Relaxed structures from a DFT study of one Co atom on free-standing monolayer 1H-MoSe2 with two neighbouring empty Se columns

They can include metastable forms and reference structures, such as a clean host or a free molecule. Learned potentials proposed many of the starting structures, and made any amorphous part.

A slab (CoMo27Se50, net moment 3 μB), relaxed in r2SCAN+rVV10:
78
Lattice="14.8664 8.5831 0 -14.8664 8.5831 0 0 0 17" pbc="T T F"
Se -2.424 4.407 6.749
Se 0.807 0.549 6.819
Se 0.777 4.088 6.844
Se -5.759 4.325 6.838
Se 4.155 4.33 6.763
Se 7.492 4.339 6.836
Se 2.519 7.095 6.848
Se -10.953 7.244 6.811
Se -7.501 7.206 6.846
Se -4.127 7.215 6.805
Se -0.778 7.166 6.823
Se 5.873 7.2 6.831
Se -9.077 10.033 6.759
Se -2.419 10.039 6.807
Se 0.892 10.002 6.818
Se 4.185 10.021 6.823
Se -5.749 10.058 6.806
Se 7.532 10.065 6.848
Se -4.026 12.918 6.825
Se -0.698 12.906 6.802
Se 2.487 12.921 6.802
Se 5.772 12.914 6.837
Se -2.23 15.774 6.816
Se 9.257 7.232 6.868
Se 10.947 10.086 6.89
Mo 0.102 2.362 8.534
Mo 4.333 2.52 8.469
Mo -2.354 2.69 8.526
Mo 2.517 5.139 8.481
Mo -7.439 5.278 8.48
Mo -4.12 5.329 8.472
Mo -0.805 5.266 8.494
Mo 5.809 5.29 8.475
Mo -12.755 7.679 8.486
Mo -2.448 8.137 8.468
Mo 0.87 8.104 8.476
Mo 4.189 8.112 8.481
Mo -9.204 8.202 8.473
Mo -5.783 8.162 8.464
Mo 7.543 8.153 8.494
Mo 10.957 8.151 8.536
Mo -7.412 10.973 8.465
Mo -4.071 10.995 8.465
Mo -0.753 10.969 8.473
Mo 2.527 10.973 8.478
Mo 5.824 10.992 8.489
Mo 9.186 11.016 8.506
Mo -2.322 13.844 8.475
Mo -5.679 13.873 8.48
Mo 0.891 13.882 8.483
Mo 4.087 13.885 8.483
Mo -0.396 16.23 8.477
Co 13.327 9.364 9.808
Se 0.799 4.127 10.146
Se 7.488 4.326 10.109
Se -5.761 4.356 10.134
Se 2.517 7.098 10.109
Se -10.936 7.246 10.149
Se -7.495 7.218 10.095
Se -4.135 7.227 10.128
Se -0.784 7.187 10.136
Se 5.861 7.188 10.135
Se 9.222 7.2 10.135
Se -2.425 10.038 10.127
Se 0.888 10.003 10.131
Se 4.175 10.019 10.142
Se -5.75 10.056 10.121
Se 7.513 10.06 10.147
Se -4.032 12.897 10.119
Se 5.772 12.922 10.13
Se 4.16 4.322 10.184
Se -2.461 4.452 10.216
Se -9.074 10.037 10.178
Se 10.941 10.081 10.223
Se -0.699 12.888 10.153
Se 2.486 12.916 10.156
Se -2.265 15.684 10.246
Se 0.879 0.57 10.251

A slab (CoMo27Se50, net moment 1 μB), relaxed in r2SCAN+rVV10:
78
Lattice="14.8664 8.5831 0 -14.8664 8.5831 0 0 0 17" pbc="T T F"
Se -0.847 12.871 6.726
Se 0.878 0.506 6.824
Se 0.778 4.095 6.824
Se 4.1 4.189 6.805
Se -5.768 4.3 6.819
Se -2.42 4.319 6.767
Se 7.476 4.346 6.801
Se -0.775 7.149 6.802
Se 2.511 7.087 6.836
Se -7.416 7.177 6.809
Se -4.101 7.159 6.792
Se 5.825 7.171 6.817
Se 9.222 7.229 6.832
Se -9.002 10.031 6.751
Se -5.723 10.039 6.785
Se -2.443 10.006 6.788
Se 0.889 10.024 6.821
Se 4.138 10.055 6.84
Se 7.482 10.062 6.829
Se 10.968 10.056 6.832
Se -4.079 12.917 6.805
Se -2.177 15.776 6.823
Se -10.848 7.393 6.875
Se 2.419 13.026 6.869
Se 5.711 12.971 6.861
Mo -7.352 11.01 8.448
Mo 0.15 2.3 8.49
Mo -2.212 2.544 8.47
Mo 2.471 5.125 8.469
Mo -0.802 5.242 8.468
Mo 5.795 5.24 8.454
Mo -7.43 5.28 8.474
Mo -4.118 5.269 8.461
Mo 9.145 5.292 8.456
Mo -5.74 8.134 8.454
Mo -2.445 8.104 8.452
Mo 0.868 8.096 8.466
Mo 4.163 8.105 8.475
Mo 7.501 8.14 8.467
Mo -9.037 8.185 8.47
Mo 10.955 8.153 8.468
Mo -12.038 8.92 8.516
Mo -10.624 10.803 8.453
Mo -0.801 10.946 8.452
Mo -4.081 10.987 8.45
Mo 2.485 11.033 8.49
Mo 5.794 11.021 8.485
Mo 9.178 10.986 8.469
Mo -2.401 13.835 8.472
Mo 0.606 13.804 8.49
Mo 4.071 13.99 8.532
Mo -0.347 16.136 8.531
Co 1.845 15.488 9.717
Se 0.781 4.119 10.129
Se 4.101 4.179 10.111
Se -5.755 4.303 10.117
Se 7.474 4.34 10.104
Se 2.506 7.084 10.102
Se -7.387 7.187 10.12
Se -4.098 7.167 10.117
Se -0.787 7.156 10.12
Se 5.83 7.154 10.115
Se 9.218 7.219 10.093
Se -5.724 10.043 10.114
Se -2.449 10.003 10.112
Se 0.86 10.013 10.119
Se 4.145 10.04 10.13
Se 7.496 10.051 10.118
Se 10.967 10.056 10.105
Se -4.093 12.903 10.113
Se 5.757 12.952 10.131
Se -2.229 15.769 10.138
Se -2.425 4.327 10.165
Se -10.711 7.395 10.238
Se -8.995 10.056 10.16
Se -0.859 12.821 10.186
Se 2.406 13.033 10.202
Se 0.824 0.53 10.274

A slab (CoMo27Se50, net moment 3 μB), relaxed in r2SCAN+rVV10:
78
Lattice="14.8664 8.5831 0 -14.8664 8.5831 0 0 0 17" pbc="T T F"
Se 0.832 0.508 6.756
Se -5.751 4.334 6.844
Se -2.41 4.35 6.79
Se 4.168 4.376 6.752
Se 2.511 7.135 6.838
Se -10.887 7.184 6.79
Se -4.137 7.205 6.848
Se -0.796 7.168 6.829
Se 5.879 7.214 6.829
Se -2.449 10.045 6.846
Se 0.86 10.013 6.831
Se 4.176 10.03 6.817
Se 7.539 10.056 6.828
Se -0.734 12.925 6.817
Se 2.444 12.912 6.811
Se 5.78 12.904 6.837
Se -2.189 15.802 6.844
Se 0.834 4.112 6.851
Se -7.505 7.223 6.883
Se 9.256 7.212 6.863
Se -9.154 10.056 6.869
Se -5.784 10.069 6.87
Se 10.977 10.068 6.857
Se -7.364 12.912 6.862
Se -4.027 12.922 6.864
Mo -12.682 7.698 8.444
Mo 0.127 2.31 8.47
Mo -2.21 2.565 8.49
Mo 4.188 2.608 8.515
Mo 2.555 5.206 8.486
Mo -7.437 5.28 8.496
Mo -4.111 5.297 8.495
Mo -0.778 5.261 8.486
Mo 5.836 5.308 8.478
Mo -9.213 8.145 8.543
Mo -2.453 8.134 8.498
Mo 0.857 8.11 8.482
Mo 4.184 8.128 8.476
Mo -5.797 8.157 8.514
Mo 7.55 8.159 8.486
Mo 10.968 8.158 8.501
Mo -7.458 10.998 8.515
Mo -4.089 11.006 8.514
Mo -0.774 10.985 8.495
Mo 2.511 10.972 8.481
Mo 5.833 10.979 8.477
Mo 9.193 11.007 8.489
Mo -5.682 13.875 8.506
Mo -2.327 13.876 8.512
Mo 0.85 13.895 8.492
Mo 4.072 13.851 8.474
Mo -0.34 16.276 8.506
Co -11.57 9.384 9.755
Se 0.834 4.116 10.103
Se -5.751 4.325 10.141
Se 7.484 4.355 10.142
Se 2.514 7.142 10.123
Se -7.483 7.193 10.15
Se -0.783 7.163 10.146
Se 5.871 7.215 10.132
Se 9.244 7.227 10.131
Se 0.872 10.007 10.14
Se 4.178 10.026 10.136
Se 7.53 10.058 10.139
Se 10.973 10.077 10.131
Se 5.771 12.89 10.123
Se 0.871 0.605 10.248
Se -2.4 4.348 10.189
Se 4.175 4.403 10.201
Se -10.876 7.1 10.235
Se -4.122 7.194 10.158
Se -2.433 10.039 10.16
Se -9.188 10.059 10.248
Se -5.779 10.064 10.165
Se -4.03 12.928 10.158
Se -0.718 12.918 10.179
Se 2.454 12.9 10.154
Se -2.195 15.816 10.174

A slab (CoMo27Se50, net moment 1 μB), relaxed in r2SCAN+rVV10:
78
Lattice="14.8664 8.5831 0 -14.8664 8.5831 0 0 0 17" pbc="T T F"
Se -8.986 9.999 6.725
Se 0.858 0.51 6.824
Se -5.765 4.303 6.801
Se 7.476 4.343 6.821
Se -2.449 4.357 6.75
Se 5.825 7.14 6.841
Se -7.411 7.177 6.805
Se -4.096 7.193 6.784
Se -0.771 7.157 6.808
Se 9.21 7.216 6.836
Se -10.838 7.394 6.823
Se -5.708 10.05 6.788
Se -2.413 10.037 6.791
Se 0.896 10.022 6.819
Se 4.148 10.032 6.829
Se 7.48 10.044 6.817
Se 10.924 10.041 6.804
Se -4.068 12.922 6.802
Se -0.793 12.913 6.767
Se 5.731 12.957 6.832
Se 2.41 13.056 6.832
Se -2.199 15.794 6.824
Se 0.758 4.077 6.877
Se 4.112 4.166 6.871
Se 2.514 7.045 6.862
Mo -4.123 5.296 8.447
Mo -5.739 8.14 8.45
Mo 0.029 2.283 8.518
Mo -2.308 2.565 8.452
Mo 2.451 5.114 8.533
Mo -0.833 5.25 8.47
Mo 5.805 5.22 8.492
Mo -7.419 5.275 8.456
Mo 9.157 5.288 8.467
Mo -2.438 8.13 8.453
Mo 0.878 8.094 8.475
Mo 4.161 8.092 8.486
Mo 7.502 8.137 8.476
Mo -9.046 8.171 8.472
Mo 10.928 8.162 8.469
Mo -12.064 8.797 8.531
Mo -10.521 10.789 8.491
Mo -7.343 11.002 8.453
Mo -4.06 10.999 8.452
Mo -0.768 10.967 8.461
Mo 2.5 11.041 8.469
Mo 5.803 11.011 8.467
Mo 9.167 10.983 8.453
Mo -2.403 13.852 8.468
Mo 0.639 13.981 8.471
Mo 4.065 13.996 8.469
Mo -0.331 16.148 8.489
Co 2.266 2.44 9.715
Se -5.759 4.304 10.104
Se 2.507 7.094 10.132
Se -7.392 7.172 10.113
Se -4.099 7.189 10.113
Se -0.795 7.177 10.119
Se 5.835 7.155 10.131
Se 9.215 7.214 10.102
Se -10.805 7.353 10.139
Se -5.702 10.046 10.112
Se -2.421 10.035 10.117
Se 0.888 10.032 10.117
Se 10.933 10.047 10.11
Se 4.15 10.051 10.119
Se 7.493 10.057 10.115
Se -7.365 12.907 10.12
Se -4.067 12.908 10.12
Se 5.742 12.958 10.093
Se 2.41 13.055 10.106
Se -2.222 15.785 10.129
Se 0.686 4.194 10.239
Se 4.113 4.15 10.202
Se -2.475 4.35 10.158
Se -8.937 10.013 10.187
Se -0.798 12.905 10.165
Se -14.001 9.032 10.275

A slab (CoMo27Se50, net moment 3 μB), relaxed in r2SCAN+rVV10:
78
Lattice="14.8664 8.5831 0 -14.8664 8.5831 0 0 0 17" pbc="T T F"
Se 0.829 0.582 6.77
Se -5.765 4.336 6.849
Se -2.457 4.4 6.787
Se 4.176 4.35 6.777
Se -10.895 7.181 6.803
Se -4.137 7.221 6.839
Se -0.797 7.183 6.838
Se 5.878 7.201 6.846
Se -2.426 10.049 6.839
Se 0.88 10 6.845
Se 4.18 10.007 6.841
Se -9.095 10.056 6.826
Se -5.744 10.069 6.842
Se 7.529 10.054 6.845
Se 10.948 10.076 6.849
Se -0.714 12.915 6.82
Se 2.469 12.896 6.821
Se -2.176 15.815 6.832
Se 0.758 4.117 6.863
Se 7.515 4.349 6.857
Se 2.511 7.092 6.869
Se -7.497 7.212 6.874
Se 9.261 7.226 6.87
Se -4.012 12.933 6.853
Se 5.778 12.892 6.853
Co 2.398 1.447 8.5
Mo -0.012 2.362 8.5
Mo -2.321 2.628 8.5
Mo 4.264 2.576 8.5
Mo 2.529 5.139 8.5
Mo -7.443 5.275 8.5
Mo -4.139 5.327 8.5
Mo -0.823 5.287 8.5
Mo 5.851 5.303 8.5
Mo -12.651 7.64 8.5
Mo -2.456 8.146 8.5
Mo 0.859 8.1 8.5
Mo 4.187 8.102 8.5
Mo -9.211 8.169 8.5
Mo -5.789 8.169 8.5
Mo 7.55 8.155 8.5
Mo 10.981 8.175 8.5
Mo -7.391 11.005 8.5
Mo -4.066 11.012 8.5
Mo -0.761 10.979 8.5
Mo 2.523 10.962 8.5
Mo 5.831 10.972 8.5
Mo 9.183 11.009 8.5
Mo 4.085 13.843 8.5
Mo -5.666 13.882 8.5
Mo -2.313 13.881 8.5
Mo 0.881 13.866 8.5
Mo -0.33 16.263 8.5
Se 0.758 4.116 10.137
Se 7.515 4.349 10.143
Se 2.511 7.092 10.131
Se -7.497 7.212 10.125
Se 9.261 7.226 10.13
Se -4.012 12.933 10.148
Se 5.778 12.892 10.147
Se 0.829 0.582 10.23
Se -5.765 4.336 10.151
Se -2.457 4.4 10.213
Se 4.176 4.35 10.223
Se -10.895 7.181 10.197
Se -4.137 7.221 10.161
Se -0.797 7.183 10.162
Se 5.879 7.201 10.154
Se -2.426 10.049 10.161
Se 0.88 10 10.155
Se 4.18 10.007 10.158
Se -9.095 10.056 10.174
Se -5.744 10.069 10.158
Se 7.529 10.054 10.155
Se 10.948 10.076 10.151
Se -0.714 12.915 10.18
Se 2.469 12.896 10.179
Se -2.176 15.815 10.168

A slab (CoMo27Se50, net moment 3 μB), relaxed in r2SCAN+rVV10:
78
Lattice="14.8664 8.5831 0 -14.8664 8.5831 0 0 0 17" pbc="T T F"
Se 0.88 0.572 6.75
Se 4.16 4.318 6.822
Se -2.459 4.453 6.782
Se -9.073 10.038 6.826
Se 10.943 10.081 6.777
Se -0.696 12.89 6.847
Se 2.488 12.917 6.843
Se -2.265 15.686 6.753
Se 0.8 4.127 6.855
Se 7.49 4.326 6.892
Se -5.759 4.355 6.866
Se 2.518 7.097 6.891
Se -10.931 7.246 6.851
Se -7.492 7.219 6.906
Se -4.133 7.227 6.872
Se -0.782 7.187 6.865
Se 5.862 7.186 6.866
Se 9.223 7.2 6.865
Se -2.424 10.039 6.872
Se 0.89 10.003 6.868
Se 4.177 10.018 6.858
Se -5.748 10.057 6.881
Se 7.515 10.06 6.853
Se -4.03 12.898 6.882
Se 5.775 12.922 6.869
Co 13.328 9.361 7.193
Mo 0.107 2.364 8.47
Mo 4.335 2.516 8.539
Mo -2.351 2.691 8.472
Mo 2.517 5.141 8.521
Mo -7.437 5.278 8.52
Mo -4.118 5.328 8.527
Mo -0.804 5.265 8.506
Mo 5.811 5.289 8.528
Mo -12.752 7.68 8.513
Mo -2.446 8.139 8.531
Mo 0.872 8.105 8.523
Mo 4.19 8.112 8.519
Mo -9.199 8.202 8.529
Mo -5.781 8.162 8.537
Mo 7.544 8.154 8.507
Mo 10.958 8.151 8.465
Mo -7.41 10.974 8.538
Mo -4.069 10.996 8.535
Mo -0.751 10.97 8.526
Mo 2.528 10.974 8.522
Mo 5.826 10.992 8.51
Mo 9.187 11.016 8.494
Mo -2.319 13.847 8.525
Mo -5.678 13.874 8.522
Mo 0.896 13.883 8.516
Mo 4.09 13.885 8.516
Mo -0.392 16.234 8.523
Se 9.258 7.233 10.133
Se 10.949 10.086 10.109
Se 0.814 0.547 10.183
Se 0.779 4.09 10.16
Se -5.757 4.324 10.161
Se 4.157 4.331 10.239
Se 7.495 4.34 10.167
Se 2.52 7.096 10.154
Se -10.95 7.243 10.188
Se -7.497 7.205 10.155
Se -4.125 7.215 10.195
Se -0.776 7.167 10.177
Se 5.874 7.201 10.169
Se -9.072 10.03 10.246
Se -2.416 10.04 10.193
Se 0.894 10.003 10.181
Se 4.186 10.021 10.176
Se -5.745 10.058 10.195
Se 7.534 10.066 10.152
Se -4.023 12.92 10.176
Se -0.695 12.907 10.197
Se 2.49 12.922 10.197
Se 5.774 12.914 10.163
Se -2.227 15.776 10.184
Se -2.422 4.407 10.25

A slab (CoMo27Se50, net moment 1 μB), relaxed in r2SCAN+rVV10:
78
Lattice="14.8664 8.5831 0 -14.8664 8.5831 0 0 0 17" pbc="T T F"
Se 0.729 4.201 6.772
Se 4.114 4.244 6.815
Se -2.505 4.403 6.797
Se -10.866 7.135 6.799
Se 2.491 7.099 6.84
Se -4.154 7.223 6.849
Se -0.826 7.19 6.836
Se 5.844 7.153 6.844
Se -9.138 10.032 6.82
Se 0.863 10.008 6.84
Se 4.159 10.002 6.842
Se 7.504 10.028 6.845
Se -2.449 10.061 6.844
Se 10.912 10.074 6.803
Se -0.702 12.929 6.84
Se 2.467 12.909 6.826
Se 5.779 12.878 6.849
Se -2.112 15.802 6.813
Se -5.773 4.329 6.859
Se 7.483 4.33 6.856
Se -7.483 7.19 6.857
Se 9.26 7.217 6.871
Se -5.779 10.069 6.853
Se -4.019 12.945 6.865
Se 2.163 1.249 6.981
Co -1.35 0.868 7.311
Mo 0.307 2.348 8.395
Mo 4.039 2.331 8.415
Mo -2.417 2.622 8.489
Mo 2.437 5.143 8.461
Mo 5.789 5.238 8.491
Mo -7.449 5.267 8.502
Mo -4.137 5.328 8.515
Mo -0.843 5.262 8.477
Mo -12.621 7.766 8.496
Mo -9.188 8.137 8.482
Mo 0.848 8.098 8.487
Mo 4.16 8.08 8.49
Mo 7.528 8.124 8.495
Mo -5.81 8.16 8.506
Mo -2.477 8.154 8.503
Mo 10.99 8.182 8.492
Mo -7.454 10.995 8.499
Mo -4.092 11.019 8.505
Mo -0.77 10.982 8.501
Mo 2.503 10.965 8.498
Mo 5.816 10.961 8.498
Mo 9.163 10.991 8.499
Mo 4.099 13.838 8.497
Mo -5.686 13.878 8.504
Mo -2.311 13.895 8.518
Mo 0.899 13.934 8.499
Mo -0.275 16.312 8.662
Se 0.734 4.119 10.114
Se 4.081 4.203 10.096
Se 7.47 4.331 10.14
Se 2.489 7.071 10.12
Se 5.837 7.15 10.138
Se -7.502 7.199 10.14
Se -0.81 7.17 10.142
Se 9.26 7.227 10.126
Se -9.193 10.033 10.112
Se 4.158 9.993 10.149
Se 7.504 10.027 10.148
Se 10.904 10.088 10.149
Se 5.774 12.879 10.15
Se 1.04 0.665 10.222
Se -5.777 4.321 10.151
Se -2.458 4.402 10.221
Se -10.896 7.181 10.169
Se -4.149 7.229 10.169
Se 0.866 9.996 10.152
Se -5.788 10.072 10.154
Se -2.445 10.058 10.164
Se -4.025 12.938 10.152
Se -0.695 12.929 10.163
Se 2.469 12.917 10.171
Se -2.166 15.797 10.228

A slab (CoMo27Se50, net moment 1 μB), relaxed in r2SCAN+rVV10:
78
Lattice="14.8664 8.5831 0 -14.8664 8.5831 0 0 0 17" pbc="T T F"
Se 1.008 0.658 6.779
Se -2.436 4.37 6.802
Se -10.894 7.164 6.822
Se -4.143 7.204 6.845
Se -2.446 10.051 6.846
Se -0.694 12.921 6.841
Se 2.471 12.906 6.833
Se -2.164 15.787 6.781
Se 0.739 4.167 6.856
Se 4.079 4.186 6.91
Se -5.763 4.298 6.862
Se 7.468 4.311 6.868
Se 2.496 7.077 6.88
Se 5.84 7.135 6.869
Se -7.498 7.183 6.869
Se -0.81 7.18 6.859
Se 9.252 7.206 6.877
Se -9.206 10.02 6.9
Se 0.869 9.994 6.852
Se 4.168 9.987 6.856
Se 7.524 10.014 6.862
Se -5.789 10.054 6.856
Se 10.956 10.073 6.882
Se -4.023 12.926 6.86
Se 5.785 12.866 6.857
Mo -0.297 16.326 8.358
Mo -2.313 2.598 8.539
Mo 2.445 5.151 8.537
Mo 5.788 5.22 8.516
Mo -7.44 5.251 8.507
Mo -4.127 5.301 8.501
Mo -0.832 5.28 8.527
Mo -12.634 7.74 8.487
Mo -9.195 8.119 8.521
Mo -5.807 8.143 8.503
Mo -2.473 8.148 8.506
Mo 0.851 8.098 8.516
Mo 4.165 8.076 8.514
Mo 7.53 8.108 8.513
Mo 10.983 8.145 8.51
Mo 5.828 10.949 8.509
Mo -7.459 10.977 8.509
Mo -4.093 11.006 8.504
Mo -0.768 10.978 8.507
Mo 2.508 10.958 8.505
Mo 9.183 10.974 8.517
Mo 4.101 13.826 8.504
Mo -5.691 13.861 8.505
Mo -2.305 13.884 8.495
Mo 0.899 13.929 8.504
Mo 0.288 2.413 8.56
Mo -10.854 10.894 8.591
Co -1.241 0.876 9.882
Se 2.093 1.222 10.012
Se -7.485 7.176 10.149
Se 9.252 7.197 10.14
Se -4.019 12.931 10.143
Se 0.743 4.22 10.221
Se 4.106 4.227 10.187
Se -5.763 4.309 10.154
Se -2.478 4.39 10.214
Se -10.883 7.129 10.194
Se 2.497 7.1 10.164
Se 5.843 7.138 10.16
Se -4.148 7.205 10.16
Se -0.82 7.197 10.175
Se -9.156 10.014 10.181
Se 0.869 10.005 10.165
Se 4.166 9.995 10.163
Se 7.516 10.013 10.164
Se 10.959 10.047 10.194
Se -5.782 10.052 10.155
Se -2.447 10.054 10.164
Se -7.389 12.894 10.153
Se -0.696 12.923 10.17
Se 2.469 12.902 10.175
Se 5.782 12.868 10.155
Se -2.123 15.798 10.192

A slab (CoMo27Se50, net moment 1 μB), relaxed in r2SCAN+rVV10:
78
Lattice="14.8664 8.5831 0 -14.8664 8.5831 0 0 0 17" pbc="T T F"
Se 0.8 0.579 6.669
Se -5.75 4.337 6.722
Se 7.484 4.345 6.73
Se -2.413 4.358 6.675
Se 4.156 4.351 6.652
Se 2.51 7.124 6.737
Se -10.901 7.246 6.66
Se -7.485 7.225 6.744
Se -4.117 7.201 6.714
Se -0.783 7.167 6.717
Se 5.855 7.212 6.722
Se 9.233 7.232 6.746
Se -2.43 10.044 6.712
Se 0.879 10.023 6.719
Se 4.164 10.041 6.72
Se -9.087 10.056 6.661
Se -5.747 10.064 6.713
Se 7.515 10.07 6.722
Se 10.957 10.082 6.744
Se -4.038 12.939 6.726
Se -0.755 12.924 6.662
Se 2.491 12.926 6.67
Se 5.779 12.928 6.722
Se -2.2 15.825 6.727
Se 0.806 4.097 6.756
Mo -12.677 7.789 8.314
Mo 0.867 13.865 8.324
Mo 0.094 2.331 8.401
Mo 4.301 2.538 8.358
Mo -2.239 2.585 8.384
Mo 2.534 5.179 8.373
Mo -7.431 5.289 8.368
Mo -4.113 5.305 8.375
Mo -0.791 5.266 8.384
Mo 5.809 5.302 8.368
Mo 9.172 5.3 8.372
Mo -2.444 8.137 8.373
Mo 0.861 8.115 8.375
Mo 4.175 8.133 8.376
Mo -9.207 8.207 8.361
Mo -5.771 8.165 8.37
Mo 7.527 8.167 8.375
Mo 10.95 8.171 8.386
Mo -7.419 10.983 8.366
Mo -4.075 11.014 8.368
Mo -0.768 10.999 8.363
Mo 2.51 11.009 8.374
Mo 5.817 11.007 8.372
Mo 9.178 11.019 8.376
Mo -2.336 13.89 8.373
Mo 4.084 13.91 8.357
Mo -0.374 16.311 8.415
Se 0.814 4.123 10.02
Se -5.757 4.342 10.024
Se 7.481 4.34 10.007
Se 2.511 7.123 10.012
Se -10.943 7.249 10.048
Se -7.491 7.226 9.988
Se -4.12 7.206 10.031
Se -0.786 7.176 10.035
Se 5.855 7.205 10.024
Se 9.222 7.226 10.009
Se 0.871 10.025 10.02
Se 4.167 10.044 10.029
Se -5.75 10.066 10.023
Se -2.428 10.05 10.024
Se 7.511 10.072 10.027
Se 10.948 10.086 10.021
Se -4.04 12.932 10.016
Se -0.731 12.932 10.037
Se 5.773 12.937 10.008
Se 0.869 0.57 10.149
Se 4.159 4.341 10.079
Se -2.42 4.364 10.085
Se -9.095 10.056 10.061
Se 2.479 12.979 10.065
Se -2.234 15.812 10.06
Co 1.203 15.296 10.348

A slab (Mo27Se50), relaxed in r2SCAN+rVV10:
77
Lattice="14.8664 8.5831 0 -14.8664 8.5831 0 0 0 17" pbc="T T F"
Se -5.743 4.3 6.85
Se -2.418 4.333 6.797
Se -7.405 7.175 6.841
Se -4.092 7.179 6.84
Se -0.774 7.165 6.84
Se -14.002 9.08 6.787
Se -9.038 10.013 6.796
Se -5.736 10.044 6.841
Se -2.429 10.034 6.841
Se -4.082 12.913 6.842
Se -0.806 12.907 6.796
Se 0.774 4.104 6.852
Se 4.086 4.149 6.858
Se 7.463 4.329 6.851
Se 2.507 7.085 6.865
Se 5.82 7.151 6.853
Se 9.21 7.21 6.864
Se -10.828 7.361 6.852
Se 0.89 10.041 6.851
Se 7.497 10.047 6.853
Se 10.962 10.047 6.858
Se 4.156 10.05 6.852
Se 5.755 12.954 6.863
Se 2.423 13.053 6.859
Se -2.21 15.785 6.852
Mo 0.131 2.286 8.5
Mo -2.226 2.554 8.5
Mo 2.461 5.125 8.5
Mo -0.8 5.248 8.5
Mo 5.785 5.227 8.5
Mo -7.41 5.275 8.5
Mo -4.101 5.283 8.5
Mo 9.142 5.284 8.5
Mo -5.745 8.133 8.5
Mo -2.431 8.123 8.5
Mo 0.872 8.11 8.5
Mo 4.16 8.107 8.5
Mo 7.502 8.13 8.5
Mo -9.052 8.156 8.5
Mo 10.929 8.152 8.5
Mo -12.087 8.825 8.5
Mo -10.677 10.734 8.5
Mo -7.377 10.997 8.5
Mo -4.08 10.996 8.5
Mo -0.783 10.978 8.5
Mo 2.509 11.04 8.5
Mo 5.81 11.015 8.5
Mo 9.18 10.981 8.5
Mo -2.407 13.853 8.5
Mo 0.641 13.957 8.5
Mo 4.085 13.972 8.5
Mo -0.314 16.134 8.5
Se 0.774 4.104 10.148
Se 4.086 4.149 10.142
Se -5.743 4.3 10.15
Se 7.463 4.329 10.149
Se 2.507 7.085 10.135
Se 5.82 7.151 10.147
Se 9.21 7.21 10.136
Se -10.828 7.361 10.148
Se 0.89 10.041 10.149
Se 7.497 10.047 10.146
Se 10.962 10.047 10.142
Se 4.156 10.05 10.148
Se 5.755 12.954 10.137
Se 2.423 13.053 10.141
Se -2.21 15.785 10.148
Se -2.418 4.333 10.203
Se -7.405 7.175 10.159
Se -4.092 7.179 10.159
Se -0.774 7.165 10.16
Se -14.002 9.08 10.213
Se -9.038 10.013 10.203
Se -5.736 10.044 10.159
Se -2.429 10.034 10.159
Se -4.082 12.913 10.158
Se -0.806 12.907 10.204
